Relaxed structures: Pm-3m MgAu(110) on Cmcm NaAlF4(010)

4 cells of MgAu(110) on 3 of NaAlF4(010), with [001] along [10-1]; the film is strained by −1.8% and −4.0% in the plane and +2.4% along its normal. The learned potential PET-MAD placed the film on the substrate, for up to three pairs of terminations. DFT then relaxed up to 6 Å on each side of the interface, with the rest of the substrate held and the rest of the film rigid, and the same atoms of each slab alone.

The interface (18 Al, 20 Au, 72 F, 20 Mg and 18 Na atoms), relaxed in r2SCAN+rVV10:
148
Lattice="3.6063 5.2148 0 -7.2127 5.2148 0 0 0 46.08" pbc="T T F"
F -0.002 0.036 7.084
F -0.001 2.583 7.094
Na -5.412 3.917 7.076
Na -1.806 3.917 7.076
Na 1.801 3.917 7.076
F -3.608 5.251 7.084
F -0.002 5.251 7.084
F -3.607 7.798 7.094
F -0.001 7.798 7.094
Al 0 1.304 8.299
Al -3.607 6.519 8.299
Al 0 6.519 8.299
F -5.41 6.516 8.394
F -1.804 6.516 8.394
F 1.802 6.516 8.394
F -0.002 2.602 9.606
F -3.607 5.211 9.598
F 0 5.211 9.598
F -3.609 7.816 9.606
F -0.002 7.816 9.606
F -3.607 10.426 9.598
F -5.409 3.912 10.808
F -1.803 3.912 10.808
F 1.803 3.912 10.808
Al -3.606 3.911 10.873
Al 0.001 3.911 10.873
Al -3.606 9.126 10.873
F -3.606 2.666 12.136
F 0 2.666 12.136
F -3.606 5.156 12.136
F 0 5.156 12.136
F -3.606 7.881 12.136
F -3.606 10.371 12.136
Na -1.803 1.304 12.489
Na -5.41 6.519 12.489
Na -1.803 6.519 12.489
Na -3.606 3.911 14.104
Na 0 3.911 14.104
Na -3.606 9.126 14.104
F -1.803 2.549 14.458
F -5.41 5.274 14.458
F -1.803 5.273 14.458
F 1.803 5.273 14.458
F -5.41 7.764 14.458
F -1.803 7.764 14.458
Al -1.803 1.304 15.721
Al -5.41 6.519 15.721
Al -1.803 6.519 15.721
F 0 1.304 15.785
F -3.606 6.518 15.785
F 0 6.518 15.785
F -1.803 2.607 16.988
F 1.803 2.607 16.988
F -5.41 5.215 16.988
F -1.803 5.215 16.988
F 1.803 5.215 16.988
F -1.803 7.822 16.988
F -3.606 3.911 18.191
F 0 3.911 18.191
F -3.606 9.126 18.191
Al -5.41 3.911 18.255
Al -1.803 3.911 18.255
Al 1.803 3.911 18.255
F -1.803 2.666 19.518
F 1.803 2.666 19.518
F -5.41 5.156 19.518
F -1.803 5.156 19.518
F 1.803 5.156 19.518
F -1.803 7.881 19.518
Na 0 1.304 19.872
Na -3.606 6.518 19.872
Na 0 6.518 19.872
Na -5.41 3.911 21.487
Na -1.803 3.911 21.487
Na 1.803 3.911 21.487
F 0 0.059 21.84
F 0 2.549 21.84
F -3.606 5.273 21.84
F 0 5.273 21.84
F -3.606 7.764 21.84
F 0 7.764 21.84
Al 0.019 1.319 23.1
F -5.404 6.504 23.086
Al -3.614 6.511 23.097
Al 0.001 6.517 23.104
F -1.774 1.316 23.219
F -1.824 6.516 23.2
F 0.183 2.666 24.311
F -3.733 5.171 24.326
F 0.023 5.225 24.349
F -3.719 7.828 24.411
F -0.036 7.784 24.384
F -7.079 5.272 24.479
F -1.793 3.864 25.354
Al -0.024 3.95 25.648
Al -3.554 3.867 25.659
F 1.822 4.18 25.684
F -1.795 8.928 25.677
Al -3.598 9.131 25.731
Na -5.385 6.495 26.282
F 0.025 2.586 26.72
F -3.559 5.22 26.735
F -3.405 2.665 26.948
F -0.221 5.183 26.874
F -3.816 7.875 26.919
F -6.964 5.116 27.046
Na 1.874 6.34 27.073
Na -1.884 6.71 27.085
Mg -6.446 5.113 29.333
Mg -2.99 2.699 29.589
Mg -4.761 7.882 29.634
Mg -0.979 5.12 29.737
Au -0.247 2.472 29.936
Au -3.757 5.313 29.933
Au 1.702 5.311 29.964
Au -2.037 7.737 29.962
Au -1.983 3.896 32.11
Au -5.595 6.498 32.059
Au -0.165 6.521 32.11
Au -3.766 9.136 32.052
Mg -4.682 3.913 32.153
Mg 0.735 3.895 32.162
Mg -2.885 6.513 32.244
Mg -1.071 1.299 32.254
Mg -2.876 2.601 34.521
Au -0.171 2.601 34.521
Mg -6.482 5.208 34.521
Au -3.777 5.208 34.521
Mg -1.073 5.208 34.521
Au 1.632 5.208 34.521
Mg -4.679 7.815 34.521
Au -1.974 7.815 34.521
Mg -1.075 1.298 36.851
Mg -4.681 3.905 36.851
Au -1.975 3.905 36.877
Mg 0.728 3.905 36.851
Au -5.582 6.512 36.877
Mg -2.878 6.513 36.851
Au -0.172 6.512 36.877
Au -3.779 9.12 36.877
Au -0.174 2.602 39.096
Au -3.78 5.209 39.096
Au 1.629 5.209 39.096
Au -1.977 7.816 39.096
Mg -2.88 2.604 39.332
Mg -6.486 5.212 39.332
Mg -1.076 5.212 39.332
Mg -4.683 7.819 39.332

The strained slab of Pm-3m MgAu(110) alone (20 Au and 20 Mg atoms), relaxed in r2SCAN+rVV10:
40
Lattice="3.6063 5.2148 0 -7.2127 5.2148 0 0 0 23.04" pbc="T T F"
Mg -2.786 2.606 6.672
Mg -6.438 5.25 6.67
Mg -1.029 5.249 6.67
Mg -4.59 7.82 6.671
Au -0.085 2.653 6.931
Au -3.73 5.203 6.932
Au 1.68 5.202 6.932
Au -1.889 7.867 6.932
Au -1.907 3.926 9.133
Au -5.511 6.534 9.139
Au -0.101 6.534 9.134
Au -3.71 9.14 9.131
Mg -1.003 1.318 9.171
Mg -4.611 3.925 9.204
Mg 0.799 3.926 9.204
Mg -2.806 6.534 9.172
Mg -2.803 2.619 11.529
Au -0.098 2.619 11.529
Mg -6.409 5.227 11.529
Au -3.704 5.227 11.529
Mg -1 5.227 11.529
Au 1.705 5.227 11.529
Mg -4.606 7.834 11.529
Au -1.901 7.834 11.529
Mg -1.002 1.317 13.858
Mg -4.608 3.924 13.858
Au -1.902 3.924 13.884
Mg 0.801 3.924 13.858
Au -5.509 6.531 13.884
Mg -2.805 6.532 13.858
Au -0.099 6.531 13.884
Au -3.706 9.138 13.884
Au -0.101 2.62 16.103
Au -3.707 5.228 16.103
Au 1.702 5.228 16.103
Au -1.904 7.835 16.103
Mg -2.807 2.623 16.339
Mg -6.413 5.231 16.339
Mg -1.004 5.231 16.339
Mg -4.61 7.838 16.339
